Relaxed structures from a DFT study of interstitial Fe in SiC (P63mc)

They can include metastable forms and reference structures, such as a clean host or a free molecule. Learned potentials proposed many of the starting structures, and made any amorphous part.

A periodic cell (C200FeSi200, net moment 2 μB), relaxed in HSE06:
401
Lattice="15.3638 0 0 -7.6819 13.3055 0 0 0 20.1123" pbc="T T T"
Si 0 0 -0.001
Si 3.072 0 -0.001
Si 6.145 -0.001 -0.001
Si 9.218 -0.001 -0.001
Si 12.291 -0.001 -0.001
Si -1.536 2.662 -0.001
Si 1.536 2.662 0
Si 4.608 2.662 -0.001
Si -3.072 5.323 -0.001
Si 0 5.323 0
Si 3.072 5.323 0
Si 6.145 5.323 -0.001
Si -4.609 7.984 -0.001
Si -1.536 7.984 0
Si 1.536 7.983 0
Si 4.608 7.984 0
Si 7.681 7.984 -0.001
Si -6.146 10.645 -0.001
Si -3.073 10.644 0
Si 0 10.644 0
Si 3.072 10.644 0
Si 6.145 10.644 0
C 0 0 1.885
C 3.072 0 1.885
C 6.145 -0.001 1.884
C 9.218 -0.001 1.884
C 12.291 -0.001 1.884
C -1.536 2.661 1.884
C 1.536 2.661 1.885
C 4.608 2.661 1.884
C 7.681 2.661 1.883
C 10.755 2.661 1.883
C -3.072 5.323 1.884
C 0 5.323 1.886
C 3.072 5.323 1.886
C 6.144 5.323 1.884
C 9.218 5.323 1.883
C -4.609 7.984 1.884
C -1.536 7.984 1.886
C 1.536 7.983 1.886
C 4.608 7.984 1.886
C 7.681 7.984 1.884
C -6.146 10.645 1.885
C -3.073 10.644 1.885
C 0 10.644 1.886
C 3.072 10.644 1.886
C 6.145 10.644 1.885
Si 0 1.774 2.512
Si 3.072 1.774 2.512
Si 6.144 1.773 2.509
Si 9.218 1.774 2.51
Si 12.292 1.773 2.509
Si -1.536 4.435 2.512
Si 1.536 4.435 2.514
Si 4.608 4.435 2.512
Si 7.681 4.436 2.51
Si 10.755 4.436 2.51
Si -3.073 7.097 2.512
Si 0 7.096 2.514
Si 3.072 7.096 2.514
Si 6.145 7.097 2.512
Si 9.218 7.098 2.509
Si -4.61 9.758 2.512
Si -1.537 9.757 2.514
Si 1.536 9.757 2.514
Si 4.609 9.757 2.514
Si 7.682 9.758 2.512
Si -6.146 12.419 2.513
Si -3.074 12.418 2.512
Si -0.001 12.418 2.512
Si 3.073 12.418 2.512
Si 6.146 12.418 2.512
C 0.001 1.773 4.403
C 3.071 1.773 4.403
C 6.142 1.772 4.399
C 9.218 1.773 4.401
C 12.294 1.772 4.399
C -1.536 4.435 4.403
C 1.536 4.435 4.406
C 4.608 4.435 4.403
C 7.681 4.436 4.401
C 10.755 4.436 4.401
C -3.073 7.098 4.403
C 0 7.096 4.406
C 3.072 7.096 4.406
C 6.145 7.098 4.403
C 9.218 7.1 4.399
C -4.61 9.759 4.403
C -1.537 9.758 4.406
C 1.536 9.757 4.406
C 4.609 9.758 4.406
C 7.682 9.759 4.403
C -6.146 12.419 4.405
C -3.075 12.418 4.403
C -0.001 12.418 4.403
C 3.073 12.418 4.403
C 6.147 12.418 4.403
Si 0 0 5.026
Si 3.072 0 5.026
Si 9.218 -0.001 5.021
Si -1.534 2.66 5.022
Si 1.536 2.66 5.025
Si 4.606 2.66 5.022
Si 7.677 2.659 5.015
Si 10.759 2.659 5.015
Si -3.072 5.323 5.021
Si 0 5.322 5.026
Si 3.072 5.322 5.026
Si 6.144 5.323 5.021
Si 9.218 5.327 5.015
Si -4.609 7.986 5.022
Si -1.537 7.984 5.026
Si 1.536 7.983 5.027
Si 4.609 7.984 5.026
Si 7.682 7.986 5.022
Si -6.146 10.645 5.026
Si -3.074 10.645 5.025
Si -0.001 10.644 5.026
Si 3.073 10.644 5.026
Si 6.146 10.645 5.025
Si -1.539 13.304 5.022
Si 4.611 13.304 5.022
C 0.001 0 6.912
C 3.072 0 6.912
C -1.533 2.659 6.907
C 1.536 2.66 6.911
C 4.605 2.659 6.907
C 7.675 2.657 6.898
C 10.762 2.657 6.899
C -3.071 5.324 6.906
C 0 5.322 6.912
C 3.072 5.322 6.912
C 6.143 5.324 6.906
C 9.218 5.331 6.898
C -4.609 7.988 6.907
C -1.537 7.984 6.912
C 1.536 7.983 6.913
C 4.609 7.984 6.912
C 7.681 7.988 6.907
C -6.146 10.646 6.912
C -3.074 10.645 6.911
C -0.001 10.644 6.912
C 3.073 10.644 6.912
C 6.146 10.645 6.911
C -1.54 13.303 6.907
C 1.536 13.303 6.906
C 4.613 13.303 6.907
Si 1.536 0.887 7.542
Si 4.607 0.886 7.54
Si 7.679 0.88 7.528
Si 10.757 0.88 7.528
Si 13.829 0.886 7.54
Si 0.002 3.548 7.541
Si 3.07 3.548 7.541
Si 6.138 3.549 7.528
Si 9.218 3.548 7.494
Si 12.298 3.549 7.528
Si -1.535 6.21 7.541
Si 1.536 6.21 7.542
Si 4.607 6.21 7.541
Si 7.677 6.215 7.528
Si 10.759 6.215 7.528
Si -3.072 8.873 7.541
Si 0 8.87 7.542
Si 3.072 8.87 7.542
Si 6.145 8.873 7.541
Si 9.218 8.873 7.54
Si -4.61 11.532 7.542
Si -1.538 11.53 7.541
Si 1.536 11.53 7.541
Si 4.61 11.53 7.541
Si 7.682 11.532 7.542
C 9.218 3.548 9.331
C 1.536 0.887 9.435
C 4.605 0.885 9.434
C 7.666 0.855 9.419
C 10.77 0.855 9.419
C 13.831 0.885 9.434
C 0.008 3.549 9.433
C 3.064 3.549 9.433
C 6.109 3.551 9.419
C 12.327 3.551 9.419
C -1.536 6.21 9.433
C 1.536 6.21 9.433
C 4.609 6.21 9.433
C 7.661 6.239 9.419
C 10.775 6.239 9.419
C -3.068 8.877 9.433
C 0.001 8.87 9.433
C 3.072 8.87 9.433
C 6.141 8.877 9.433
C 9.218 8.875 9.434
C -4.61 11.532 9.435
C -1.54 11.524 9.433
C 1.536 11.531 9.433
C 4.612 11.524 9.433
C 7.682 11.532 9.435
Si 7.566 2.594 10.037
Si 10.87 2.594 10.037
Si 9.218 5.456 10.037
Si 9.218 0 10.054
Si -1.515 2.657 10.06
Si 1.536 2.661 10.057
Si 4.587 2.657 10.06
Si -3.073 5.322 10.054
Si 0.001 5.323 10.055
Si 3.071 5.323 10.055
Si 6.145 5.322 10.054
Si -4.602 8.004 10.06
Si -1.536 7.984 10.055
Si 1.536 7.983 10.055
Si 4.608 7.984 10.055
Si 7.674 8.004 10.06
Si -6.146 10.648 10.058
Si -3.073 10.645 10.057
Si -0.001 10.643 10.055
Si 3.073 10.643 10.055
Si 6.146 10.645 10.057
Si -7.679 13.304 10.058
Si -4.612 13.304 10.058
Si -1.551 13.289 10.06
Si 4.623 13.289 10.06
Fe 9.218 3.548 11.161
C -1.521 2.657 11.946
C 1.536 2.661 11.943
C 4.594 2.657 11.946
C -3.059 5.331 11.937
C 0.002 5.323 11.941
C 3.07 5.323 11.941
C 6.131 5.331 11.937
C -4.606 7.999 11.946
C -1.535 7.985 11.941
C 1.536 7.983 11.942
C 4.607 7.986 11.941
C 7.678 7.999 11.946
C -6.146 10.648 11.944
C -3.073 10.645 11.943
C -0.001 10.642 11.941
C 3.073 10.642 11.941
C 6.145 10.645 11.943
C -7.68 13.304 11.944
C -4.612 13.304 11.944
C -1.548 13.295 11.946
C 1.536 13.289 11.937
C 4.621 13.295 11.946
C 7.598 2.613 11.993
C 10.838 2.613 11.993
C 9.218 5.419 11.993
Si 9.218 1.724 12.605
Si 0.007 1.772 12.574
Si 3.065 1.772 12.574
Si 6.117 1.758 12.592
Si 12.319 1.758 12.592
Si -1.529 4.431 12.571
Si 1.536 4.435 12.571
Si 4.601 4.431 12.571
Si 7.639 4.46 12.605
Si 10.797 4.46 12.605
Si -3.072 7.105 12.571
Si 0 7.097 12.57
Si 3.072 7.097 12.57
Si 6.145 7.105 12.571
Si 9.218 7.129 12.592
Si -4.607 9.765 12.574
Si -1.537 9.758 12.571
Si 1.536 9.757 12.57
Si 4.609 9.758 12.571
Si 7.679 9.765 12.574
Si -6.146 12.419 12.574
Si -3.078 12.413 12.574
Si -0.008 12.414 12.571
Si 3.08 12.414 12.571
Si 6.151 12.413 12.574
C 0.003 1.773 14.466
C 3.069 1.773 14.466
C 6.129 1.765 14.479
C 9.218 1.771 14.478
C 12.307 1.765 14.479
C -1.536 4.434 14.465
C 1.536 4.435 14.463
C 4.608 4.434 14.465
C 7.679 4.437 14.478
C 10.757 4.437 14.478
C -3.074 7.098 14.465
C 0 7.096 14.463
C 3.073 7.096 14.463
C 6.146 7.098 14.465
C 9.218 7.115 14.479
C -4.609 9.761 14.466
C -1.537 9.758 14.463
C 1.536 9.758 14.463
C 4.609 9.758 14.463
C 7.681 9.761 14.466
C -6.146 12.419 14.465
C -3.076 12.416 14.466
C -0.002 12.419 14.465
C 3.074 12.419 14.465
C 6.148 12.416 14.466
Si 0.001 -0.001 15.087
Si 3.071 -0.001 15.087
Si -1.53 2.659 15.092
Si 1.536 2.661 15.087
Si 4.603 2.659 15.092
Si 7.673 2.656 15.084
Si 10.763 2.656 15.084
Si -3.068 5.325 15.092
Si 0 5.322 15.084
Si 3.072 5.322 15.084
Si 6.141 5.325 15.092
Si 9.218 5.332 15.084
Si -4.608 7.99 15.092
Si -1.536 7.984 15.084
Si 1.536 7.983 15.084
Si 4.609 7.984 15.084
Si 7.68 7.99 15.092
Si -6.146 10.646 15.087
Si -3.073 10.645 15.087
Si -0.001 10.644 15.084
Si 3.073 10.644 15.084
Si 6.145 10.645 15.087
Si -1.542 13.301 15.092
Si 1.536 13.3 15.092
Si 4.614 13.301 15.092
C 0 0 16.972
C 3.072 0 16.972
C -1.534 2.662 16.976
C 1.536 2.662 16.973
C 4.606 2.662 16.976
C 7.68 2.66 16.971
C 10.756 2.66 16.971
C -3.071 5.323 16.975
C 0 5.323 16.971
C 3.072 5.323 16.971
C 6.143 5.323 16.975
C 9.218 5.324 16.971
C -4.607 7.985 16.976
C -1.536 7.984 16.971
C 1.536 7.983 16.97
C 4.608 7.984 16.971
C 7.679 7.985 16.976
C -6.146 10.645 16.972
C -3.072 10.644 16.973
C 0 10.644 16.971
C 3.072 10.644 16.971
C 6.145 10.644 16.973
C -1.537 13.302 16.976
C 1.536 13.303 16.975
C 4.609 13.302 16.976
Si 1.536 0.888 17.6
Si 4.608 0.887 17.601
Si 7.681 0.886 17.6
Si 10.755 0.886 17.6
Si 13.828 0.887 17.601
Si 0.001 3.549 17.602
Si 3.071 3.549 17.602
Si 6.144 3.548 17.6
Si 9.218 3.548 17.596
Si 12.292 3.548 17.6
Si -1.535 6.21 17.601
Si 1.536 6.21 17.599
Si 4.607 6.21 17.601
Si 7.681 6.21 17.6
Si 10.755 6.21 17.6
Si -3.071 8.871 17.602
Si 0 8.87 17.599
Si 3.072 8.87 17.599
Si 6.144 8.871 17.602
Si 9.218 8.871 17.601
Si -4.609 11.531 17.6
Si -1.536 11.53 17.602
Si 1.536 11.53 17.601
Si 4.609 11.53 17.602
Si 7.681 11.531 17.6
C 1.536 0.888 19.492
C 4.609 0.887 19.492
C 7.682 0.887 19.491
C 10.754 0.887 19.491
C 13.827 0.887 19.492
C 0.001 3.549 19.492
C 3.072 3.549 19.492
C 6.145 3.548 19.491
C 9.218 3.548 19.489
C 12.291 3.548 19.491
C -1.536 6.21 19.492
C 1.536 6.21 19.491
C 4.608 6.21 19.492
C 7.681 6.21 19.491
C 10.755 6.21 19.491
C -3.072 8.871 19.492
C 0 8.87 19.491
C 3.072 8.87 19.491
C 6.144 8.871 19.492
C 9.218 8.871 19.492
C -4.609 11.531 19.492
C -1.536 11.53 19.492
C 1.536 11.53 19.492
C 4.608 11.53 19.492
C 7.681 11.531 19.492
Si 7.682 2.661 20.11
Si 10.754 2.661 20.11
Si 9.218 5.322 20.11

A periodic cell (C200FeSi200, charge +2), relaxed in DD-r2SCAN (15.1% exact exchange):
401
Lattice="15.3472 0 0 -7.6736 13.2911 0 0 0 20.0951" pbc="T T T"
C 9.208 5.224 1.844
C -2.99 10.68 1.844
C 6.058 10.68 1.844
C 6.148 0.009 1.878
C 9.208 0 1.879
C 12.268 0.009 1.878
C 7.67 2.646 1.878
C 10.745 2.646 1.878
C -1.536 2.658 1.883
C 1.534 2.659 1.884
C 4.604 2.658 1.883
C -0.001 5.317 1.884
C 3.069 5.317 1.884
C 6.142 5.32 1.886
C 12.274 5.32 1.886
C -1.54 7.976 1.886
C 1.534 7.976 1.883
C 4.608 7.976 1.886
C 7.696 7.988 1.918
C 10.72 7.988 1.918
C 0.012 10.637 1.878
C 3.056 10.637 1.878
C 9.208 10.607 1.918
C -4.606 13.287 1.886
C 7.674 13.287 1.886
Si 9.208 6.898 2.449
Si -4.439 9.843 2.449
Si 7.507 9.843 2.449
Si 0.001 1.778 2.514
Si 3.067 1.778 2.514
Si 6.138 1.773 2.511
Si 9.208 1.766 2.511
Si 12.278 1.773 2.511
Si -1.529 4.429 2.514
Si 1.534 4.431 2.514
Si 4.598 4.429 2.514
Si 7.651 4.395 2.51
Si 10.765 4.395 2.51
Si -3.057 7.081 2.536
Si 0.004 7.085 2.514
Si 3.065 7.085 2.514
Si 6.125 7.081 2.536
Si -1.493 9.745 2.51
Si 1.534 9.747 2.511
Si 4.562 9.745 2.51
Si -6.139 12.421 2.536
Si -3.05 12.443 2.51
Si 0.005 12.409 2.511
Si 3.063 12.409 2.511
Si 6.119 12.443 2.51
Fe 9.208 8.861 3.204
C -0.001 1.775 4.403
C 3.069 1.775 4.403
C 6.138 1.773 4.401
C 9.208 1.772 4.4
C 12.278 1.773 4.401
C -1.534 4.429 4.403
C 1.534 4.431 4.403
C 4.602 4.429 4.403
C 7.673 4.433 4.398
C 10.742 4.433 4.398
C -3.059 7.083 4.414
C 0.001 7.088 4.403
C 3.067 7.088 4.403
C 6.127 7.083 4.414
C 9.208 7.106 4.391
C -4.62 9.738 4.391
C -1.538 9.746 4.398
C 1.534 9.747 4.401
C 4.606 9.746 4.398
C 7.688 9.738 4.391
C -6.139 12.418 4.414
C -3.072 12.404 4.398
C 0 12.405 4.4
C 3.069 12.405 4.4
C 6.14 12.404 4.398
Si -0.007 0.013 5.034
Si 3.076 0.013 5.034
Si 6.144 0.003 5.028
Si 9.208 0 5.026
Si 12.271 0.003 5.028
Si -1.535 2.659 5.028
Si 1.534 2.661 5.029
Si 4.604 2.659 5.028
Si 7.674 2.652 5.028
Si 10.742 2.652 5.028
Si -3.062 5.305 5.034
Si 0.002 5.315 5.029
Si 3.067 5.315 5.029
Si 6.131 5.305 5.034
Si 9.208 5.299 5.025
Si -1.521 7.974 5.034
Si 1.534 7.975 5.028
Si 4.589 7.974 5.034
Si -3.055 10.642 5.025
Si 0.004 10.637 5.028
Si 3.064 10.637 5.028
Si 6.123 10.642 5.025
Si -4.56 7.949 5.072
Si 7.628 7.949 5.072
Si -6.139 10.685 5.072
C -0.002 0.002 6.91
C 3.07 0.002 6.911
C 6.138 0 6.907
C 9.208 0 6.906
C 12.278 0 6.907
C -1.535 2.659 6.908
C 1.534 2.659 6.909
C 4.604 2.659 6.908
C 7.673 2.659 6.907
C 10.743 2.659 6.907
C -3.07 5.315 6.911
C 0 5.317 6.909
C 3.069 5.317 6.909
C 6.138 5.315 6.91
C 9.208 5.324 6.899
C -4.603 7.974 6.923
C -1.534 7.976 6.911
C 1.534 7.975 6.908
C 4.602 7.976 6.911
C 7.672 7.974 6.923
C -6.139 10.635 6.923
C -3.076 10.63 6.899
C -0.001 10.633 6.907
C 3.069 10.633 6.907
C 6.144 10.63 6.899
Si 1.534 0.89 7.543
Si 4.606 0.889 7.542
Si 7.674 0.886 7.54
Si 10.741 0.886 7.54
Si 13.81 0.889 7.542
Si 0 3.545 7.541
Si 3.069 3.545 7.541
Si 6.137 3.542 7.542
Si 9.208 3.541 7.537
Si 12.279 3.542 7.542
Si -1.532 6.201 7.543
Si 1.534 6.202 7.541
Si 4.6 6.201 7.543
Si 7.67 6.195 7.548
Si 10.746 6.195 7.548
Si -3.061 8.862 7.548
Si 0.003 8.861 7.542
Si 3.066 8.861 7.542
Si 6.13 8.862 7.548
Si -4.599 11.526 7.548
Si -1.532 11.521 7.537
Si 1.534 11.521 7.54
Si 4.601 11.521 7.537
Si 7.668 11.526 7.548
Si 9.208 8.861 7.553
C 1.534 0.886 9.428
C 4.604 0.887 9.428
C 7.673 0.887 9.426
C 10.743 0.887 9.426
C 13.812 0.887 9.428
C 0 3.545 9.428
C 3.069 3.545 9.428
C 6.138 3.544 9.428
C 9.208 3.547 9.423
C 12.278 3.544 9.428
C -1.535 6.203 9.428
C 1.534 6.203 9.428
C 4.604 6.203 9.428
C 7.673 6.202 9.429
C 10.742 6.202 9.429
C -3.069 8.862 9.429
C 0 8.861 9.428
C 3.069 8.861 9.428
C 6.138 8.862 9.429
C 9.208 8.861 9.431
C -4.604 11.519 9.429
C -1.537 11.518 9.423
C 1.534 11.519 9.426
C 4.605 11.518 9.423
C 7.672 11.519 9.429
Si 6.138 0.001 10.049
Si 9.208 0 10.049
Si 12.277 0.001 10.049
Si 7.673 2.659 10.049
Si 10.743 2.659 10.049
Si 0 10.633 10.049
Si 3.069 10.633 10.049
Si -0.001 0.003 10.052
Si 3.069 0.003 10.052
Si -1.534 2.659 10.051
Si 1.534 2.66 10.051
Si 4.603 2.659 10.051
Si -3.068 5.315 10.052
Si 0 5.316 10.051
Si 3.068 5.316 10.051
Si 6.136 5.315 10.052
Si 9.208 5.315 10.053
Si -4.603 7.974 10.054
Si -1.533 7.974 10.052
Si 1.534 7.974 10.051
Si 4.601 7.974 10.052
Si 7.672 7.974 10.054
Si -6.139 10.635 10.054
Si -3.069 10.634 10.053
Si 6.137 10.634 10.053
C 0 0.001 11.933
C 3.069 0.001 11.933
C 6.138 0 11.93
C 9.208 0 11.93
C 12.277 0 11.93
C -1.535 2.659 11.932
C 1.534 2.659 11.933
C 4.603 2.659 11.932
C 7.673 2.659 11.93
C 10.742 2.659 11.93
C -3.07 5.317 11.933
C -0.001 5.317 11.933
C 3.069 5.317 11.933
C 6.138 5.317 11.933
C 9.208 5.317 11.933
C -4.604 7.975 11.934
C -1.535 7.975 11.933
C 1.534 7.975 11.932
C 4.604 7.975 11.933
C 7.673 7.975 11.934
C -6.139 10.634 11.934
C -3.07 10.633 11.933
C -0.001 10.633 11.93
C 3.069 10.633 11.93
C 6.138 10.633 11.933
Si 0 1.773 12.561
Si 3.069 1.773 12.561
Si 6.138 1.773 12.558
Si 9.208 1.772 12.558
Si 12.278 1.773 12.558
Si -1.535 4.431 12.561
Si 1.534 4.431 12.561
Si 4.603 4.431 12.561
Si 7.673 4.43 12.56
Si 10.743 4.43 12.56
Si -3.069 7.088 12.561
Si 0 7.089 12.561
Si 3.068 7.089 12.561
Si 6.137 7.088 12.561
Si 9.208 7.088 12.561
Si -4.604 9.747 12.561
Si -1.535 9.747 12.56
Si 1.534 9.747 12.558
Si 4.603 9.747 12.56
Si 7.673 9.747 12.561
Si -6.139 12.407 12.561
Si -3.07 12.406 12.56
Si 0 12.406 12.558
Si 3.069 12.406 12.558
Si 6.138 12.406 12.56
C 6.138 1.773 14.447
C 9.208 1.773 14.448
C 12.278 1.773 14.447
C 1.534 9.746 14.447
C -0.001 12.405 14.448
C 3.069 12.405 14.448
C 0 1.772 14.452
C 3.069 1.772 14.452
C -1.535 4.431 14.452
C 1.534 4.431 14.452
C 4.604 4.431 14.452
C 7.673 4.431 14.451
C 10.742 4.431 14.451
C -3.07 7.089 14.452
C -0.001 7.089 14.452
C 3.069 7.089 14.452
C 6.138 7.089 14.452
C 9.208 7.089 14.452
C -4.605 9.747 14.452
C -1.536 9.747 14.451
C 4.604 9.747 14.451
C 7.673 9.747 14.452
C -6.139 12.405 14.452
C -3.07 12.405 14.451
C 6.139 12.405 14.451
Si -0.001 0.001 15.069
Si 3.069 0.001 15.069
Si 6.139 0.002 15.065
Si 9.208 0 15.065
Si 12.277 0.002 15.065
Si -1.535 2.659 15.069
Si 1.534 2.659 15.07
Si 4.604 2.659 15.069
Si 7.672 2.658 15.065
Si 10.743 2.658 15.065
Si -3.07 5.316 15.069
Si 0 5.317 15.07
Si 3.069 5.317 15.07
Si 6.138 5.316 15.069
Si 9.208 5.316 15.068
Si -4.604 7.975 15.067
Si -1.535 7.975 15.069
Si 1.534 7.975 15.069
Si 4.603 7.975 15.069
Si 7.672 7.975 15.067
Si -6.139 10.634 15.067
Si -3.069 10.634 15.068
Si 0.001 10.633 15.065
Si 3.068 10.633 15.065
Si 6.138 10.634 15.068
C 0 0 16.957
C 3.069 0 16.957
C 6.138 0.002 16.95
C 9.208 0 16.951
C 12.277 0.002 16.95
C -1.535 2.659 16.955
C 1.534 2.659 16.956
C 4.604 2.659 16.955
C 7.671 2.658 16.95
C 10.744 2.658 16.95
C -3.07 5.317 16.957
C -0.001 5.317 16.956
C 3.069 5.317 16.956
C 6.138 5.317 16.957
C 9.208 5.317 16.958
C -4.605 7.975 16.957
C -1.536 7.975 16.957
C 1.534 7.975 16.955
C 4.604 7.975 16.957
C 7.673 7.975 16.957
C -6.139 10.633 16.957
C -3.07 10.633 16.958
C 0.001 10.632 16.95
C 3.067 10.632 16.95
C 6.138 10.633 16.958
Si 1.534 0.888 17.581
Si 4.604 0.887 17.579
Si 7.674 0.886 17.574
Si 10.742 0.886 17.574
Si 13.811 0.887 17.579
Si 0 3.545 17.581
Si 3.069 3.545 17.581
Si 6.138 3.544 17.579
Si 9.208 3.537 17.568
Si 12.277 3.544 17.579
Si -1.534 6.202 17.581
Si 1.534 6.203 17.581
Si 4.602 6.202 17.581
Si 7.671 6.203 17.577
Si 10.744 6.203 17.577
Si -3.069 8.859 17.577
Si 0 8.861 17.579
Si 3.068 8.861 17.579
Si 6.137 8.859 17.577
Si 9.208 8.861 17.57
Si -4.606 11.521 17.577
Si -1.529 11.523 17.568
Si 1.534 11.52 17.574
Si 4.597 11.523 17.568
Si 7.674 11.521 17.577
C 1.534 0.886 19.475
C 4.603 0.886 19.474
C 7.674 0.886 19.467
C 10.741 0.886 19.467
C 13.812 0.886 19.474
C -0.001 3.545 19.474
C 3.069 3.545 19.474
C 6.139 3.545 19.474
C 9.208 3.531 19.458
C 12.277 3.545 19.474
C -1.535 6.203 19.475
C 1.534 6.203 19.474
C 4.604 6.203 19.475
C 7.674 6.205 19.481
C 10.741 6.205 19.481
C -3.073 8.861 19.481
C -0.002 8.861 19.474
C 3.07 8.861 19.474
C 6.141 8.861 19.481
C 9.208 8.861 19.472
C -4.606 11.517 19.481
C -1.524 11.526 19.458
C 1.534 11.521 19.467
C 4.592 11.526 19.458
C 7.675 11.517 19.481
Si 0 0.005 20.091
Si 3.068 0.005 20.091
Si 6.142 0.005 20.085
Si 9.208 0 20.087
Si 12.273 0.005 20.085
Si -1.534 2.659 20.091
Si 1.534 2.661 20.092
Si 4.602 2.659 20.091
Si 7.671 2.653 20.085
Si 10.745 2.653 20.085
Si -3.065 5.315 20.091
Si 0.001 5.316 20.092
Si 3.067 5.316 20.092
Si 6.134 5.315 20.091
Si 9.208 5.292 20.051
Si -1.532 7.972 20.091
Si 1.534 7.974 20.091
Si 4.6 7.972 20.091
Si 7.681 7.98 20.08
Si 10.734 7.98 20.08
Si -3.049 10.646 20.051
Si 0.005 10.634 20.085
Si 3.063 10.634 20.085
Si 6.117 10.646 20.051
Si 9.208 10.624 20.08
